Relaxed structures from a DFT study of S on N's site in free-standing monolayer h-BN

They can include metastable forms and reference structures, such as a clean host or a free molecule. Learned potentials proposed many of the starting structures, and made any amorphous part.

A slab (B81N80S, charge +1), relaxed in rev-vdW-DF2:
162
Lattice="22.5838 0 0 -11.2919 19.5581 0 0 0 16" pbc="T T F"
S -0.002 1.452 7.073
B 1.424 2.273 7.966
B 21.159 2.272 7.97
B 11.291 19.363 7.961
N 2.552 1.455 8.218
N 20.031 1.455 8.226
N -1.281 3.657 8.232
N 1.28 3.657 8.228
N -10.021 18.794 8.214
N 10.02 18.794 8.219
B 0 4.376 8.29
B -8.758 19.544 8.271
B 8.757 19.544 8.28
B 3.804 2.184 8.469
B 18.78 2.184 8.479
N 3.775 3.628 8.542
B 2.538 4.376 8.48
B 20.045 4.376 8.485
N 0 5.795 8.496
N 11.292 16.648 8.534
B 10.026 17.345 8.469
B 12.557 17.345 8.464
N -7.528 18.834 8.469
N 7.528 18.834 8.481
B 5.029 -0.001 8.575
B 17.555 0 8.588
N 5.03 1.45 8.592
N 17.554 1.45 8.604
N 18.809 3.628 8.55
N -2.516 5.803 8.617
N 2.516 5.803 8.614
B -1.259 6.528 8.605
B 1.259 6.528 8.604
N -8.778 16.65 8.59
N 8.778 16.65 8.6
B -7.522 17.376 8.575
B 7.523 17.376 8.587
B 7.531 0.001 8.74
B 6.287 2.177 8.704
B 16.297 2.177 8.715
N 6.277 3.623 8.743
B 5.032 4.354 8.688
B 17.551 4.354 8.695
B 3.774 6.528 8.726
B 18.81 6.528 8.728
N -1.255 7.965 8.708
N 1.255 7.965 8.708
B 0 8.695 8.734
N 10.037 14.484 8.746
N 12.547 14.484 8.741
B -6.272 15.208 8.746
B 8.78 15.198 8.713
B 11.292 15.196 8.681
B 13.804 15.198 8.704
N -6.275 16.661 8.676
N 6.276 16.661 8.69
B -5.016 17.383 8.701
B 5.016 17.383 8.715
N -5.02 18.835 8.674
N 5.021 18.835 8.688
B 10.038 0 8.814
B 12.546 0.001 8.818
B 15.053 0.001 8.752
N 7.531 1.449 8.758
N 10.038 1.449 8.832
N 12.546 1.449 8.836
N 15.053 1.449 8.769
B 8.787 2.175 8.815
B 13.797 2.175 8.822
N 8.784 3.622 8.845
N 16.307 3.623 8.752
B 7.534 4.349 8.819
B 15.05 4.349 8.826
N 5.022 5.797 8.755
N 17.562 5.797 8.759
B 6.279 6.522 8.83
B 16.305 6.523 8.832
N -3.766 7.969 8.787
N 3.766 7.969 8.788
B -2.512 8.694 8.772
B 2.512 8.694 8.774
B 5.023 8.695 8.842
B 17.561 8.695 8.839
N -2.509 10.139 8.813
N 0 10.138 8.791
N 2.51 10.139 8.817
B -3.765 10.866 8.838
B -1.255 10.866 8.812
B 1.255 10.866 8.814
B 3.765 10.866 8.844
N -6.274 12.314 8.846
N -3.765 12.314 8.837
N -1.255 12.313 8.829
N 1.255 12.313 8.832
N 3.765 12.314 8.845
B -7.527 13.034 8.824
B -5.019 13.038 8.827
B -2.51 13.038 8.828
B 0 13.038 8.83
B 2.51 13.038 8.835
B 5.019 13.038 8.838
B 7.528 13.034 8.834
B 10.037 13.032 8.824
B 12.547 13.032 8.82
N -7.527 14.485 8.764
N -5.02 14.488 8.792
N -2.51 14.488 8.816
N 0 14.487 8.828
N 2.511 14.488 8.824
N 5.02 14.488 8.804
N 7.528 14.485 8.775
B -3.764 15.211 8.79
B -1.255 15.212 8.818
B 1.255 15.212 8.823
B 3.764 15.211 8.801
B 6.273 15.208 8.759
N -3.766 16.662 8.761
N -1.255 16.661 8.81
N 1.256 16.661 8.814
N 3.766 16.662 8.773
B -2.508 17.385 8.784
B 0 17.385 8.815
B 2.509 17.385 8.793
N -2.511 18.834 8.783
N 0 18.834 8.82
N 2.511 18.834 8.792
B 11.292 2.174 8.852
N 11.292 3.622 8.878
N 13.8 3.622 8.85
B 10.039 4.348 8.88
B 12.545 4.348 8.882
N 7.529 5.795 8.855
N 10.038 5.795 8.904
N 12.546 5.795 8.905
N 15.055 5.795 8.858
B 8.785 6.521 8.895
B 11.292 6.52 8.917
B 13.799 6.521 8.896
N 6.274 7.968 8.864
N 8.783 7.968 8.911
N 11.292 7.968 8.927
N 13.801 7.968 8.91
N 16.31 7.968 8.863
B 7.53 8.693 8.895
B 10.038 8.692 8.921
B 12.546 8.692 8.92
B 15.054 8.693 8.892
N -5.019 10.141 8.855
N 5.019 10.141 8.861
N 7.528 10.141 8.895
N 10.037 10.141 8.911
N 12.546 10.141 8.908
N 15.056 10.141 8.89
B -6.274 10.865 8.867
B 6.275 10.865 8.875
B 8.783 10.863 8.892
B 11.292 10.863 8.896
B 13.801 10.863 8.887
N 6.274 12.314 8.856
N 8.783 12.313 8.858
N 11.292 12.313 8.853
N 13.801 12.313 8.851

A slab (B81N80S, net moment 1 μB), relaxed in rev-vdW-DF2:
162
Lattice="22.5838 0 0 -11.2919 19.5581 0 0 0 16" pbc="T T F"
S 0.001 1.451 7.076
B 1.328 2.216 8.205
B 21.256 2.216 8.204
B 11.292 19.473 8.197
N 2.526 1.444 8.416
N 20.058 1.444 8.414
N -1.259 3.639 8.418
N 1.258 3.639 8.419
N -10.024 18.821 8.409
N 10.024 18.821 8.408
B -8.767 19.549 8.45
B 8.767 19.549 8.448
B 0 4.364 8.456
B 3.772 2.172 8.595
B 18.811 2.172 8.594
N 3.764 3.622 8.643
N 18.82 3.622 8.643
B -2.512 4.354 8.597
B 2.512 4.354 8.597
N 0 5.804 8.608
N 11.292 16.66 8.636
B -10.032 17.378 8.59
B 10.032 17.378 8.589
N -7.52 18.829 8.601
N 7.52 18.829 8.6
N 5.021 1.447 8.692
N 17.563 1.447 8.692
B 5.017 4.346 8.744
B 17.566 4.346 8.746
N -2.509 5.798 8.696
N 2.509 5.798 8.696
B -1.254 6.525 8.691
B 1.254 6.525 8.691
B 11.292 15.213 8.742
N -8.78 16.659 8.69
N 8.78 16.659 8.689
B -7.523 17.383 8.685
B 7.523 17.383 8.684
B -6.269 19.555 8.686
B 6.269 19.555 8.686
B 7.529 -0.001 8.82
B 15.055 -0.001 8.821
N 7.528 1.448 8.821
N 15.056 1.448 8.823
B 6.274 2.172 8.771
B 16.31 2.172 8.772
N 6.272 3.621 8.79
N 16.312 3.621 8.792
B 7.527 4.346 8.846
B 15.057 4.346 8.849
N 5.017 5.794 8.79
N 17.566 5.794 8.793
B -3.764 6.52 8.775
B 3.764 6.52 8.773
B 6.272 6.518 8.846
B 16.312 6.518 8.85
N -3.764 7.968 8.826
N -1.255 7.971 8.775
N 1.255 7.971 8.774
N 3.764 7.968 8.823
B -2.509 8.693 8.824
B 0 8.695 8.799
B 2.509 8.693 8.822
B 10.037 13.04 8.847
B 12.546 13.04 8.848
N -7.528 14.488 8.823
N 7.528 14.488 8.821
N 10.037 14.489 8.789
N 12.547 14.489 8.789
B -8.782 15.212 8.77
B -6.272 15.212 8.821
B 6.272 15.212 8.82
B 8.782 15.212 8.77
N -6.271 16.66 8.77
N -3.763 16.66 8.85
N 6.271 16.66 8.77
B -5.017 17.384 8.795
B 5.017 17.384 8.795
N -5.017 18.832 8.77
N 5.017 18.832 8.771
B 10.037 0 8.883
B 12.547 0 8.883
N 10.037 1.449 8.885
N 12.547 1.449 8.886
B 8.782 2.173 8.862
B 11.292 2.173 8.894
B 13.802 2.173 8.864
N 8.782 3.622 8.873
N 11.292 3.622 8.903
N 13.802 3.622 8.876
B 10.037 4.346 8.898
B 12.547 4.346 8.9
N 7.527 5.794 8.867
N 10.037 5.795 8.91
N 12.547 5.795 8.912
N 15.057 5.794 8.871
B 8.782 6.519 8.898
B 11.292 6.519 8.919
B 13.802 6.519 8.902
N 6.273 7.967 8.873
N 8.782 7.968 8.909
N 11.292 7.968 8.924
N 13.802 7.968 8.913
N 16.311 7.967 8.877
B -5.018 8.692 8.867
B 5.018 8.692 8.862
B 7.527 8.692 8.897
B 10.037 8.693 8.918
B 12.547 8.693 8.92
B 15.056 8.692 8.901
N -5.019 10.141 8.889
N -2.509 10.142 8.867
N 0 10.142 8.853
N 2.509 10.142 8.865
N 5.019 10.141 8.884
N 7.528 10.141 8.901
N 10.037 10.142 8.911
N 12.547 10.142 8.912
N 15.056 10.141 8.905
B -6.273 10.866 8.896
B -3.764 10.866 8.886
B -1.255 10.866 8.874
B 1.255 10.866 8.872
B 3.764 10.866 8.883
B 6.273 10.866 8.893
B 8.783 10.866 8.898
B 11.292 10.867 8.9
B 13.801 10.866 8.901
N -6.273 12.315 8.888
N -3.764 12.314 8.896
N -1.255 12.315 8.897
N 1.255 12.315 8.896
N 3.764 12.314 8.894
N 6.274 12.315 8.885
N 8.783 12.315 8.874
N 11.292 12.316 8.869
N 13.801 12.315 8.876
B -7.528 13.039 8.865
B -5.019 13.039 8.885
B -2.509 13.039 8.898
B 0 13.039 8.901
B 2.509 13.039 8.897
B 5.019 13.039 8.883
B 7.528 13.039 8.862
N -5.018 14.487 8.864
N -2.509 14.487 8.896
N 0 14.488 8.906
N 2.509 14.487 8.895
N 5.018 14.487 8.863
B -3.764 15.212 8.871
B -1.255 15.212 8.9
B 1.255 15.212 8.9
B 3.764 15.212 8.871
N -1.254 16.661 8.895
N 1.255 16.661 8.895
N 3.763 16.66 8.85
B -2.509 17.385 8.87
B 0 17.385 8.896
B 2.509 17.385 8.871
N -2.509 18.834 8.863
N 0 18.834 8.894
N 2.509 18.834 8.864

A slab (B81N80S, charge -1), relaxed in rev-vdW-DF2:
162
Lattice="22.5838 0 0 -11.2919 19.5581 0 0 0 16" pbc="T T F"
S 0 1.449 7.085
B 0 0.119 8.567
B -1.152 2.114 8.567
B 1.152 2.114 8.566
B 2.504 0.003 8.735
B 20.079 0.003 8.735
N 2.477 1.437 8.715
N 20.107 1.437 8.716
N -1.228 3.599 8.716
N 1.228 3.599 8.715
B 0 4.341 8.735
N -10.044 18.868 8.715
N 10.044 18.868 8.715
B 5.01 -0.001 8.833
B 17.574 -0.001 8.834
N 5.001 1.445 8.83
N 17.583 1.445 8.832
B 3.72 2.159 8.783
B 18.864 2.159 8.785
N 3.748 3.613 8.796
N 18.836 3.613 8.798
B -2.475 4.315 8.785
B 2.475 4.315 8.783
B 4.996 4.333 8.834
B 17.588 4.333 8.838
N -2.497 5.781 8.832
N 0 5.799 8.802
N 2.497 5.781 8.83
B -1.249 6.512 8.834
B 1.25 6.512 8.833
B 11.292 15.238 8.835
N -8.789 16.678 8.83
N 8.789 16.678 8.83
N 11.292 16.679 8.796
B -10.047 17.43 8.783
B -7.531 17.393 8.833
B 7.532 17.393 8.833
B 10.047 17.43 8.783
N -7.524 18.832 8.801
N 7.524 18.832 8.802
B 7.522 -0.001 8.879
B 10.035 0 8.898
B 12.549 0 8.899
B 15.062 -0.001 8.881
N 7.52 1.448 8.874
N 10.035 1.448 8.893
N 12.549 1.448 8.895
N 15.064 1.448 8.877
B 6.253 2.167 8.853
B 8.774 2.17 8.883
B 11.292 2.171 8.893
B 13.81 2.17 8.885
B 16.331 2.167 8.856
N 6.263 3.618 8.853
N 8.778 3.62 8.881
N 11.292 3.621 8.89
N 13.806 3.62 8.883
N 16.321 3.618 8.856
B 7.516 4.34 8.87
B 10.033 4.343 8.886
B 12.55 4.343 8.887
B 15.068 4.34 8.873
N 5.01 5.788 8.854
N 7.522 5.792 8.875
N 10.035 5.794 8.886
N 12.549 5.794 8.887
N 15.062 5.792 8.877
N 17.574 5.788 8.856
B -3.748 6.504 8.856
B 3.748 6.504 8.854
B 6.262 6.512 8.871
B 8.777 6.516 8.883
B 11.292 6.518 8.888
B 13.807 6.516 8.884
B 16.322 6.512 8.873
N -3.759 7.962 8.877
N -1.254 7.968 8.868
N 1.254 7.968 8.868
N 3.759 7.962 8.876
N 6.269 7.965 8.882
N 8.781 7.967 8.887
N 11.292 7.968 8.888
N 13.803 7.967 8.887
N 16.315 7.965 8.883
B -5.012 8.686 8.885
B -2.506 8.688 8.881
B 0 8.689 8.877
B 2.506 8.688 8.881
B 5.012 8.686 8.885
B 7.523 8.691 8.887
B 10.036 8.693 8.888
B 12.548 8.693 8.888
B 15.061 8.691 8.887
N -5.017 10.139 8.895
N -2.509 10.141 8.897
N 0 10.142 8.897
N 2.509 10.141 8.898
N 5.017 10.139 8.895
N 7.527 10.142 8.891
N 10.037 10.144 8.887
N 12.547 10.144 8.886
N 15.057 10.142 8.89
B -6.272 10.867 8.893
B -3.763 10.864 8.9
B -1.254 10.864 8.902
B 1.254 10.864 8.903
B 3.763 10.864 8.9
B 6.272 10.867 8.894
B 8.782 10.871 8.887
B 11.292 10.872 8.883
B 13.802 10.871 8.886
N -6.274 12.317 8.894
N -3.764 12.314 8.905
N -1.255 12.315 8.911
N 1.255 12.315 8.911
N 3.764 12.314 8.906
N 6.274 12.317 8.895
N 8.784 12.32 8.882
N 11.292 12.321 8.875
N 13.8 12.32 8.881
B -7.53 13.048 8.884
B -5.019 13.041 8.899
B -2.509 13.039 8.909
B 0 13.038 8.913
B 2.51 13.039 8.91
B 5.019 13.041 8.9
B 7.53 13.048 8.885
B 10.038 13.052 8.871
B 12.546 13.052 8.87
N -7.531 14.495 8.875
N -5.019 14.488 8.896
N -2.509 14.487 8.91
N 0 14.488 8.915
N 2.509 14.487 8.911
N 5.019 14.488 8.897
N 7.531 14.495 8.876
N 10.039 14.499 8.854
N 12.545 14.499 8.854
B -8.788 15.233 8.854
B -6.275 15.217 8.88
B -3.765 15.213 8.901
B -1.255 15.212 8.912
B 1.255 15.212 8.913
B 3.765 15.213 8.902
B 6.275 15.217 8.881
B 8.788 15.233 8.854
N -6.272 16.661 8.867
N -3.763 16.66 8.895
N -1.254 16.661 8.91
N 1.254 16.661 8.911
N 3.763 16.66 8.897
N 6.273 16.661 8.867
B -5.022 17.387 8.876
B -2.511 17.385 8.901
B 0 17.385 8.909
B 2.511 17.385 8.902
B 5.022 17.387 8.877
N -5.019 18.833 8.866
N -2.51 18.834 8.896
N 0 18.834 8.905
N 2.51 18.834 8.897
N 5.019 18.833 8.868
